Relaxed surfaces of Fe4VCo3 (R-3m)

Miller indices refer to the conventional cell with roughly a = 8.1 Å, c = 4.9 Å. A slab's termination, or an adsorbate's site, needn't be the most stable one. Unless it was free, the lattice is the bulk crystal's, which may come from another functional.

A (11-20) slab (9 Co, 12 Fe and 3 V atoms, net moment 43.4 μB), relaxed in r2SCAN with the first 8 atoms held:
24
Lattice="4.9247 0 0 -1.6416 4.6773 0 0 0 24.6866" pbc="T T F"
Fe 0.821 1.169 11.331
Co 3.283 1.169 11.331
Co 0 3.508 11.331
Fe 2.462 3.508 11.331
Fe 0 0 13.356
V 2.462 0 13.356
Fe -0.821 2.339 13.356
Co 1.642 2.339 13.356
Fe 0.822 1.178 7.277
Fe 2.461 3.499 7.277
Co 3.28 1.157 7.392
Co 0.003 3.521 7.392
Co 0 0 9.327
Fe 2.462 0 9.304
V -0.821 2.339 9.259
Fe 1.642 2.339 9.321
Fe 0.819 1.178 15.386
Co 3.281 1.174 15.375
Co 0.002 3.503 15.375
Fe 2.464 3.5 15.386
Co 0 0 17.278
Fe 2.462 0 17.374
Fe 1.642 2.339 17.39
V -0.821 2.339 17.47

A (10-11) slab (9 Co, 12 Fe and 3 V atoms, net moment 43.3 μB), relaxed in r2SCAN with the first 8 atoms held:
24
Lattice="4.957 0 0 -1.6631 4.6697 0 0 0 24.6371" pbc="T T F"
Fe 0.799 1.133 11.311
Co 3.278 1.133 11.311
Co -0.032 3.468 11.311
V 2.446 3.468 11.311
Co 1.615 2.289 13.326
Fe 4.093 2.289 13.326
Fe 0.783 4.624 13.326
Fe 3.262 4.624 13.326
V 0.829 1.175 7.201
Fe 2.464 3.493 7.275
Co 3.294 1.14 7.404
Co -0.031 3.486 7.404
Fe 1.622 2.3 9.287
Fe 4.103 2.305 9.291
Fe 0.795 4.638 9.291
Co 3.274 4.642 9.301
Co 3.259 1.117 15.324
Co -0.042 3.445 15.324
V 0.785 1.113 15.391
Fe 2.432 3.447 15.351
Fe 1.6 2.269 17.333
Fe 4.078 2.27 17.335
Fe 0.77 4.604 17.335
Co 3.245 4.6 17.263

A (10-10) slab (15 Co, 20 Fe and 5 V atoms, net moment 73 μB), relaxed in r2SCAN with the first 16 atoms held:
40
Lattice="4.9247 0 0 0 8.1013 0 0 0 25.0839" pbc="T T F"
Co 0 2.025 10.788
Fe 2.462 2.025 10.788
Co 0 6.076 10.788
Fe 2.462 6.076 10.788
Fe 1.642 0 11.957
V 4.104 0 11.957
Co 1.642 4.051 11.957
Fe 4.104 4.051 11.957
Fe 0.821 2.025 13.127
Co 3.283 2.025 13.127
Fe 0.821 6.076 13.127
Co 3.283 6.076 13.127
Co 0 0 14.296
Fe 2.462 0 14.296
Fe 0 4.051 14.296
V 2.462 4.051 14.296
V 2.595 0 7.345
Fe 0.125 0 7.358
Fe 2.516 4.051 7.387
Co 0.047 4.051 7.459
Fe 4.094 2.037 8.403
Fe 4.094 6.065 8.403
Co 1.634 2.022 8.457
Co 1.634 6.079 8.457
Fe 0.83 0 9.622
Co 3.307 0 9.643
V 0.809 4.051 9.599
Fe 3.27 4.051 9.638
Co 1.653 2.026 15.441
Fe 4.107 2.01 15.441
Co 1.653 6.075 15.441
Fe 4.107 6.091 15.441
Co 3.298 4.051 16.609
Fe 3.325 0 16.714
Fe 0.838 4.051 16.665
V 0.876 0 16.788
Co 4.862 2.059 17.599
Co 4.862 6.042 17.599
Fe 2.403 2.115 17.723
Fe 2.403 5.986 17.723

A (21-31) slab (15 Co, 20 Fe and 5 V atoms, net moment 73.1 μB), relaxed in r2SCAN with the first 16 atoms held:
40
Lattice="4.957 0 0 -0.0322 8.0618 0 0 0 25.0667" pbc="T T F"
Fe 0 0 10.782
Fe 2.479 0 10.782
Co -0.016 4.031 10.782
Fe 2.462 4.031 10.782
V 0.815 2.009 11.95
Co 3.294 2.009 11.95
Fe 0.799 6.04 11.95
Co 3.278 6.04 11.95
Fe 1.631 4.018 13.117
Fe 4.109 4.018 13.117
Co 1.615 8.049 13.117
Fe 4.093 8.049 13.117
Fe 2.462 1.996 14.284
Co 4.941 1.996 14.284
V 2.446 6.027 14.284
Co 4.925 6.027 14.284
V 2.412 2.01 7.28
Fe 2.406 6.086 7.387
Co 4.87 2.028 7.451
Co 4.924 6.051 7.463
Fe 0.832 0.019 8.401
Fe 0.844 4.037 8.39
Fe 3.304 4.022 8.401
Co 3.304 0.018 8.467
Co 1.642 2.025 9.63
Fe 4.119 2.027 9.631
Co 1.647 6.05 9.643
V 4.126 6.05 9.593
Co 3.288 4.011 15.423
Fe 0.783 8.039 15.439
Fe 3.255 8.027 15.431
Fe 0.79 4 15.453
Co 1.648 1.994 16.6
Co 1.606 6.016 16.604
Fe 4.079 6.035 16.657
V 4.113 1.961 16.754
Co 0.03 8.001 17.619
Fe 0.07 4.021 17.708
Fe 2.557 4.043 17.652
Fe 2.497 7.987 17.674
